Relaxed structures from a DFT study of MoI4 adsorbed on Si-terminated hexagonal MoSi2(10-11)

They can include metastable forms and reference structures, such as a clean host or a free molecule. Learned potentials proposed many of the starting structures, and made any amorphous part.

A slab (I4Mo19Si42), relaxed in rev-vdW-DF2 with the first 27 atoms held:
65
Lattice="10.3614 0 0 -1.1248 10.3002 0 0 0 25" pbc="T T F"
Si 4.466 0.665 6
Si 9.451 2.389 6.018
Si 7.545 4.098 6
Si 2.169 5.822 6.018
Si 0.262 7.532 6
Si 5.248 9.255 6.018
Si 1.502 1.751 6.596
Si 4.58 5.184 6.596
Si 7.659 8.617 6.596
Si 7.383 1.099 7.139
Mo 5.476 2.832 7.148
Si 0.1 4.532 7.139
Mo 8.555 6.265 7.148
Si 3.179 7.965 7.139
Mo 1.273 9.699 7.148
Mo 9.818 0.487 7.717
Mo 2.536 3.92 7.717
Mo 5.614 7.354 7.717
Si 3.408 1.566 8.296
Mo 8.417 3.292 8.287
Si 6.487 4.999 8.296
Mo 1.134 6.726 8.287
Si -0.796 8.433 8.296
Mo 4.213 10.159 8.287
Si 0.491 2.657 8.839
Si 3.57 6.09 8.839
Si 6.649 9.524 8.839
Si 1.382 0.369 9.359
Si 6.385 2.096 9.385
Si 4.482 3.805 9.382
Si 9.432 5.512 9.415
Si 7.536 7.218 9.41
Si 2.163 8.982 9.4
Si 1.475 4.894 10.01
Si 8.79 1.454 10.052
Si 4.576 8.3 10.061
Si 4.263 0.803 10.539
Mo 2.367 2.557 10.491
Si 0.08 7.653 10.488
Si 7.358 4.247 10.62
Mo 5.471 5.959 10.606
Mo 8.488 9.366 10.557
Mo 6.693 0.202 11.088
Mo 9.813 3.585 11.131
Mo 2.485 7.083 11.093
Mo 5.255 2.927 11.589
Mo 1.051 9.922 11.575
Mo 8.464 6.463 11.698
Si 3.298 4.623 11.809
Si 6.46 8.178 11.781
Si 0.373 1.298 11.883
Si 7.638 2.382 12.219
Si 0.516 5.787 12.195
Si 3.395 9.308 12.224
Si 8.674 0.185 12.661
Si -0.649 8.448 12.716
Si 3.166 1.665 12.818
Si 1.471 3.46 12.912
Si 3.996 6.694 12.889
Si 5.43 4.723 13.149
Mo 6.152 6.915 13.917
I 8.279 5.217 14.207
I 4.25 9.003 14.747
I 7.957 9.111 14.952
I 5.742 6.36 16.648

A slab (I4Mo19Si42), relaxed in rev-vdW-DF2 with the first 27 atoms held:
65
Lattice="10.3614 0 0 -1.1248 10.3002 0 0 0 25" pbc="T T F"
Si 4.466 0.665 6
Si 9.451 2.389 6.018
Si 7.545 4.098 6
Si 2.169 5.822 6.018
Si 0.262 7.532 6
Si 5.248 9.255 6.018
Si 1.502 1.751 6.596
Si 4.58 5.184 6.596
Si 7.659 8.617 6.596
Si 7.383 1.099 7.139
Mo 5.476 2.832 7.148
Si 0.1 4.532 7.139
Mo 8.555 6.265 7.148
Si 3.179 7.965 7.139
Mo 1.273 9.699 7.148
Mo 9.818 0.487 7.717
Mo 2.536 3.92 7.717
Mo 5.614 7.354 7.717
Si 3.408 1.566 8.296
Mo 8.417 3.292 8.287
Si 6.487 4.999 8.296
Mo 1.134 6.726 8.287
Si -0.796 8.433 8.296
Mo 4.213 10.159 8.287
Si 0.491 2.657 8.839
Si 3.57 6.09 8.839
Si 6.649 9.524 8.839
Si 1.387 0.363 9.376
Si 6.381 2.109 9.433
Si 4.475 3.803 9.371
Si 9.432 5.542 9.434
Si 7.525 7.236 9.401
Si 2.174 8.964 9.409
Si 1.506 4.879 10.022
Si 8.774 1.477 10.093
Si 4.587 8.332 10.063
Si 4.296 0.828 10.537
Mo 2.341 2.534 10.504
Mo 5.448 5.976 10.455
Si 0.107 7.664 10.535
Si 7.363 4.218 10.623
Mo 8.501 9.388 10.55
Mo 9.815 3.62 11.056
Mo 6.687 0.171 11.153
Mo 2.541 7.038 11.154
Mo 5.252 3.06 11.612
Mo 1.099 9.877 11.584
Mo 8.368 6.464 11.745
Si 3.334 4.644 11.884
Si 6.459 8.116 11.867
Si 0.521 1.338 12.008
Si 0.521 5.78 12.193
Si 3.489 9.284 12.205
Si 7.521 2.482 12.529
Si 8.685 0.349 12.608
Si -0.76 8.537 12.727
Si 3.335 1.642 12.758
Si 6.154 5.165 12.79
Si 4.523 6.871 12.804
Si 1.323 3.499 12.911
Mo 9.593 2.415 13.909
I 9.115 5.266 14.342
I 8.477 9.951 14.985
I 7.023 2.269 15.389
I 0.482 2.912 16.367

A slab (I4Mo19Si42, net moment 0.6 μB), relaxed in rev-vdW-DF2 with the first 27 atoms held:
65
Lattice="10.3614 0 0 -1.1248 10.3002 0 0 0 25" pbc="T T F"
Si 4.466 0.665 6
Si 9.451 2.389 6.018
Si 7.545 4.098 6
Si 2.169 5.822 6.018
Si 0.262 7.532 6
Si 5.248 9.255 6.018
Si 1.502 1.751 6.596
Si 4.58 5.184 6.596
Si 7.659 8.617 6.596
Si 7.383 1.099 7.139
Mo 5.476 2.832 7.148
Si 0.1 4.532 7.139
Mo 8.555 6.265 7.148
Si 3.179 7.965 7.139
Mo 1.273 9.699 7.148
Mo 9.818 0.487 7.717
Mo 2.536 3.92 7.717
Mo 5.614 7.354 7.717
Si 3.408 1.566 8.296
Mo 8.417 3.292 8.287
Si 6.487 4.999 8.296
Mo 1.134 6.726 8.287
Si -0.796 8.433 8.296
Mo 4.213 10.159 8.287
Si 0.491 2.657 8.839
Si 3.57 6.09 8.839
Si 6.649 9.524 8.839
Si 1.385 0.372 9.38
Si 6.36 2.114 9.415
Si 4.459 3.81 9.383
Si 9.451 5.515 9.408
Si 7.549 7.23 9.372
Si 2.171 8.983 9.429
Si 8.768 1.445 10.066
Si 1.494 4.893 10.058
Si 4.557 8.355 10.085
Mo 2.352 2.55 10.464
Si 7.391 4.224 10.514
Si 0.102 7.676 10.495
Si 4.26 0.831 10.579
Mo 5.42 5.989 10.556
Mo 8.501 9.377 10.553
Mo 6.662 0.214 11.099
Mo 9.806 3.59 11.181
Mo 2.487 7.039 11.151
Mo 5.259 3.07 11.612
Mo 8.392 6.415 11.574
Mo 1.054 9.925 11.612
Si 3.351 4.684 11.822
Si 0.275 1.227 11.891
Si 6.61 8.11 11.904
Si 0.413 5.842 12.215
Si 7.651 2.41 12.313
Si 3.425 9.433 12.422
Si 4.443 7.196 12.646
Si 8.562 0.083 12.731
Si 6.544 5.034 12.715
Si 3.223 1.729 12.824
Si 1.477 3.383 12.831
Si -0.691 8.374 12.77
Mo 5.566 9.204 13.933
I 7.032 1.596 15.006
I 5.275 6.502 15.032
I 8.248 8.871 15.192
I 3.167 9.513 15.458
